Relaxed surfaces of Sc3B3N (P-3m1)

Miller indices refer to the conventional cell with roughly a = 3.2 Å, c = 18.6 Å. A slab's termination, or an adsorbate's site, needn't be the most stable one. Unless it was free, the lattice is the bulk crystal's, which may come from another functional.

A (0001) slab (6 B, 2 N and 6 Sc atoms), relaxed in r2SCAN:
14
Lattice="3.1652 0 0 -1.5826 2.7412 0 0 0 30.4725" pbc="T T F"
Sc 1.583 0.914 7.444
N 0 1.827 8.59
Sc 0 0 9.952
B 1.583 0.914 11.708
B 0 1.827 11.736
Sc 0 0 13.476
B 1.583 0.914 15.238
B 0 1.827 15.235
Sc 0 0 16.997
B 1.583 0.914 18.736
B 0 1.827 18.764
Sc 0 0 20.521
N 1.583 0.914 21.883
Sc 0 1.827 23.029
